Relaxed structures: P63/mmc Dy(10-10) on I4/mmm Ba2ZrS4(001)

6 cells of Dy(10-10) on 5 of Ba2ZrS4(001), with [0001] along [2-10]; the film is strained by +2.1% and −0.4% in the plane and −0.6% along its normal. The learned potential PET-MAD placed the film on the substrate, for up to three pairs of terminations. DFT then relaxed up to 6 Å on each side of the interface, with the rest of the substrate held and the rest of the film rigid, and the same atoms of each slab alone.

The interface (Ba30Dy48S60Zr15), relaxed in r2SCAN+rVV10:
153
Lattice="4.9585 9.917 0 -9.917 4.9585 0 0 0 48" pbc="T T F"
S -4.964 4.953 7.062
S -0.006 4.953 7.062
S -4.964 9.911 7.062
S -0.006 9.911 7.062
S 4.952 9.911 7.062
Ba -2.472 2.478 7.496
Ba -7.431 7.436 7.496
Ba -2.472 7.436 7.496
Ba 2.486 7.436 7.496
Ba -2.472 12.395 7.496
S -4.952 2.477 9.635
S 0.006 2.477 9.635
Zr -9.914 4.956 9.6
S -7.437 4.956 9.634
Zr -4.955 4.956 9.6
S -2.478 4.956 9.634
Zr 0.003 4.956 9.6
S -4.952 7.435 9.635
S 0.006 7.435 9.635
S -7.437 9.915 9.634
Zr -4.955 9.915 9.6
S -2.478 9.915 9.634
Zr 0.003 9.915 9.6
S 2.48 9.915 9.634
S -4.952 12.393 9.635
Ba -2.479 2.479 11.871
Ba -7.438 7.438 11.871
Ba -2.479 7.438 11.871
Ba 2.479 7.438 11.871
Ba -2.479 12.396 11.871
S 0 0 12.214
S -4.958 4.958 12.214
S 0 4.958 12.214
S -4.958 9.917 12.214
S 0 9.917 12.214
S -2.479 2.479 14.937
S -7.438 7.438 14.937
S -2.479 7.438 14.937
S 2.479 7.438 14.937
S -2.479 12.396 14.937
Ba 0 0 15.28
Ba -4.958 4.958 15.28
Ba 0 4.958 15.28
Ba -4.958 9.917 15.28
Ba 0 9.917 15.28
S -4.958 2.479 17.517
Zr -2.479 2.479 17.517
S 0 2.479 17.517
S -7.438 4.958 17.517
S -2.479 4.958 17.517
S 2.479 4.958 17.517
Zr -7.438 7.438 17.517
S -4.959 7.438 17.517
Zr -2.479 7.438 17.517
S 0 7.438 17.517
Zr 2.479 7.438 17.517
S -2.479 9.917 17.517
S 2.479 9.917 17.517
S -4.958 12.396 17.517
Zr -2.479 12.396 17.517
Ba 0 0 19.753
Ba -4.958 4.958 19.753
Ba 0 4.958 19.753
Ba -4.958 9.917 19.753
Ba 0 9.917 19.753
S -2.479 2.479 20.096
S -7.438 7.438 20.096
S -2.479 7.438 20.096
S 2.479 7.438 20.096
S -2.479 12.396 20.096
S 0 0 22.819
S -4.958 4.958 22.819
S 0 4.958 22.819
S -4.958 9.917 22.819
S 0 9.917 22.819
Ba -2.479 2.479 23.162
Ba -7.438 7.438 23.162
Ba -2.479 7.438 23.162
Ba 2.479 7.438 23.162
Ba -2.479 12.396 23.162
Zr -0.021 4.919 25.218
Zr -9.887 4.959 25.205
Zr -4.949 9.977 25.219
S -4.966 2.492 25.341
Zr -4.938 4.98 25.36
S -0.069 7.374 25.425
Zr -0.031 9.908 25.357
S 2.517 9.906 25.384
S -2.463 4.901 25.479
S 2.47 5.041 25.481
S -4.925 7.512 25.587
S -2.524 9.928 25.563
S 0.024 2.442 25.673
S -7.435 5.038 25.7
S -4.892 12.439 25.791
Ba 2.288 7.579 27.382
Ba -2.635 2.294 27.509
Ba -7.325 7.745 27.525
Ba -2.409 7.264 27.597
Ba -2.145 12.424 27.572
S 0.006 9.823 27.954
S -4.679 4.824 28.268
S -0.425 4.449 28.847
S -6.044 10.466 29.102
S 4.072 9.912 29.53
Dy 0.259 2.365 30.472
Dy -2.811 4.321 30.517
Dy -5.976 5.754 30.482
Dy -0.37 9.236 30.502
Dy -3.782 10.668 30.642
Dy 3.153 7.587 30.759
Dy 0.043 5.836 31.319
Dy -6.542 9.06 31.481
Dy -3.92 14.031 31.533
Dy 2.421 10.913 31.611
Dy -0.805 12.431 31.567
Dy -3.182 7.503 31.741
Dy -1.129 3.398 33.516
Dy -4.516 4.938 33.518
Dy -7.801 6.65 33.513
Dy 1.247 8.287 33.532
Dy -1.948 10.009 33.636
Dy -5.271 11.561 33.594
Dy 1.738 5.008 34.472
Dy 4.188 9.945 34.463
Dy -1.588 6.629 34.553
Dy -4.898 8.277 34.565
Dy 0.925 11.627 34.609
Dy -2.419 13.293 34.611
Dy 0.489 2.517 36.692
Dy -2.817 4.17 36.692
Dy -6.123 5.822 36.692
Dy 2.968 7.475 36.692
Dy -0.338 9.128 36.692
Dy -3.644 10.781 36.692
Dy 0.072 5.825 37.734
Dy -3.234 7.478 37.734
Dy -6.539 9.13 37.734
Dy 2.551 10.783 37.734
Dy -0.755 12.436 37.734
Dy -4.06 14.089 37.734
Dy -1.167 3.349 39.725
Dy -4.473 5.002 39.725
Dy -7.779 6.654 39.725
Dy 1.312 8.307 39.725
Dy -1.994 9.96 39.725
Dy -5.3 11.613 39.725
Dy 1.728 5.007 40.79
Dy -1.578 6.659 40.79
Dy -4.883 8.312 40.79
Dy 4.207 9.965 40.79
Dy 0.902 11.618 40.79
Dy -2.404 13.271 40.79

The strained slab of P63/mmc Dy(10-10) alone (Dy48), relaxed in r2SCAN+rVV10:
48
Lattice="4.9585 9.917 0 -9.917 4.9585 0 0 0 24" pbc="T T F"
Dy 0.493 2.516 6.925
Dy -2.813 4.169 6.925
Dy -6.118 5.822 6.925
Dy 2.972 7.475 6.925
Dy -0.333 9.127 6.925
Dy -3.639 10.78 6.925
Dy 0.08 5.822 7.998
Dy -3.226 7.475 7.998
Dy -6.531 9.127 7.998
Dy 2.559 10.78 7.998
Dy -0.747 12.433 7.998
Dy -4.052 14.086 7.998
Dy -1.16 3.342 9.879
Dy -4.465 4.995 9.879
Dy -7.771 6.648 9.879
Dy 1.319 8.301 9.879
Dy -1.986 9.954 9.879
Dy -5.292 11.607 9.879
Dy 1.732 4.996 10.95
Dy -1.574 6.648 10.95
Dy -4.879 8.301 10.95
Dy 4.211 9.954 10.95
Dy 0.906 11.607 10.95
Dy -2.4 13.26 10.95
Dy 0.494 2.514 13.086
Dy -2.811 4.167 13.086
Dy -6.117 5.82 13.086
Dy 2.974 7.473 13.086
Dy -0.332 9.126 13.086
Dy -3.638 10.778 13.086
Dy 0.078 5.822 14.128
Dy -3.228 7.475 14.128
Dy -6.534 9.128 14.128
Dy 2.557 10.781 14.128
Dy -0.749 12.433 14.128
Dy -4.054 14.086 14.128
Dy -1.161 3.346 16.119
Dy -4.467 4.999 16.119
Dy -7.773 6.652 16.119
Dy 1.318 8.304 16.119
Dy -1.988 9.957 16.119
Dy -5.294 11.61 16.119
Dy 1.734 5.004 17.184
Dy -1.572 6.657 17.184
Dy -4.878 8.31 17.184
Dy 4.213 9.962 17.184
Dy 0.907 11.615 17.184
Dy -2.398 13.268 17.184
